Relaxed surfaces of PbBi2S4 (R-3m)

Miller indices refer to the conventional cell with roughly a = 4.1 Å, c = 37.7 Å. A slab's termination, or an adsorbate's site, needn't be the most stable one. Unless it was free, the lattice is the bulk crystal's, which may come from another functional.

A (0001) slab (2 Bi, 1 Pb and 4 S atoms), relaxed in RPBE:
7
Lattice="4.0617 0 0 -2.0308 3.5175 0 0 0 24.5764" pbc="T T F"
S 0 0 7.099
Bi 0 2.345 8.53
S 2.031 1.173 10.452
Pb 0 0 12.288
S 0 2.345 14.124
Bi 2.031 1.173 16.047
S 0 0 17.477

A (0001) slab with O added as an adsorbate (6 Bi, 1 O, 3 Pb and 12 S atoms), relaxed in RPBE with the first 12 atoms held:
22
Lattice="0 7.035 0 -6.0925 3.5175 0 0 0 24.5764" pbc="T T F"
S 0 0 5.849
S -2.031 3.518 5.849
S -4.062 7.035 5.849
Bi -4.062 2.345 7.28
Bi 0 2.345 7.28
Bi -2.031 5.863 7.28
S -2.031 1.173 9.202
S -4.062 4.69 9.202
S 0 4.69 9.202
Pb 0 0 11.038
Pb -2.031 3.518 11.038
Pb -4.062 7.035 11.038
S -0.011 2.339 12.942
S -2.043 5.881 12.876
S -4.052 9.361 12.876
Bi -4.077 4.661 14.763
Bi -0.033 4.691 14.763
Bi -1.933 1.229 14.912
S -6.015 3.525 16.243
S -1.986 3.581 16.243
S -4.53 6.765 16.569
O -3.135 7.571 16.718

A (0001) slab with O added as an adsorbate (6 Bi, 1 O, 3 Pb and 12 S atoms), relaxed in RPBE with the first 12 atoms held:
22
Lattice="0 7.035 0 -6.0925 3.5175 0 0 0 24.5764" pbc="T T F"
S 0 0 5.849
S -2.031 3.518 5.849
S -4.062 7.035 5.849
Bi -4.062 2.345 7.28
Bi 0 2.345 7.28
Bi -2.031 5.863 7.28
S -2.031 1.173 9.202
S -4.062 4.69 9.202
S 0 4.69 9.202
Pb 0 0 11.038
Pb -2.031 3.518 11.038
Pb -4.062 7.035 11.038
S -4.077 2.355 12.898
S -6.092 5.844 12.899
S -2.013 5.873 12.901
Bi -2.104 1.219 14.815
Bi -3.978 4.738 14.818
Bi -6.089 8.121 14.815
S -6.087 3.522 16.29
S -2.027 3.52 16.292
S -4.058 7.036 16.292
O -6.086 3.523 17.802

A (0001) slab (6 Bi, 3 Pb and 12 S atoms), relaxed in RPBE with the first 12 atoms held:
21
Lattice="0 7.035 0 -6.0925 3.5175 0 0 0 24.5764" pbc="T T F"
S 0 0 5.849
S -2.031 3.518 5.849
S -4.062 7.035 5.849
Bi -4.062 2.345 7.28
Bi 0 2.345 7.28
Bi -2.031 5.863 7.28
S -2.031 1.173 9.202
S -4.062 4.69 9.202
S 0 4.69 9.202
Pb 0 0 11.038
Pb -2.031 3.518 11.038
Pb -4.062 7.035 11.038
S -4.059 2.346 12.892
S -0.002 2.344 12.894
S -2.029 5.864 12.892
Bi -4.067 4.688 14.803
Bi -0.004 4.686 14.803
Bi -2.042 8.201 14.799
S -2.035 3.514 16.243
S -4.076 7.027 16.249
S -0.005 7.033 16.243

A (0001) slab with CO added as an adsorbate (6 Bi, 1 C, 1 O, 3 Pb and 12 S atoms), relaxed in RPBE with the first 12 atoms held:
23
Lattice="0 7.035 0 -6.0925 3.5175 0 0 0 24.5764" pbc="T T F"
S 0 0 5.849
S -2.031 3.518 5.849
S -4.062 7.035 5.849
Bi -4.062 2.345 7.28
Bi 0 2.345 7.28
Bi -2.031 5.863 7.28
S -2.031 1.173 9.202
S -4.062 4.69 9.202
S 0 4.69 9.202
Pb 0 0 11.038
Pb -2.031 3.518 11.038
Pb -4.062 7.035 11.038
S 0 2.345 12.892
S -2.031 5.862 12.892
S -4.062 9.379 12.893
Bi -4.062 4.69 14.803
Bi -6.092 8.207 14.803
Bi -2.032 8.207 14.803
S 0 -0.001 16.244
S -2.032 3.517 16.244
S -4.062 7.035 16.245
O -4.117 4.739 20.15
C -4.075 3.638 20.441
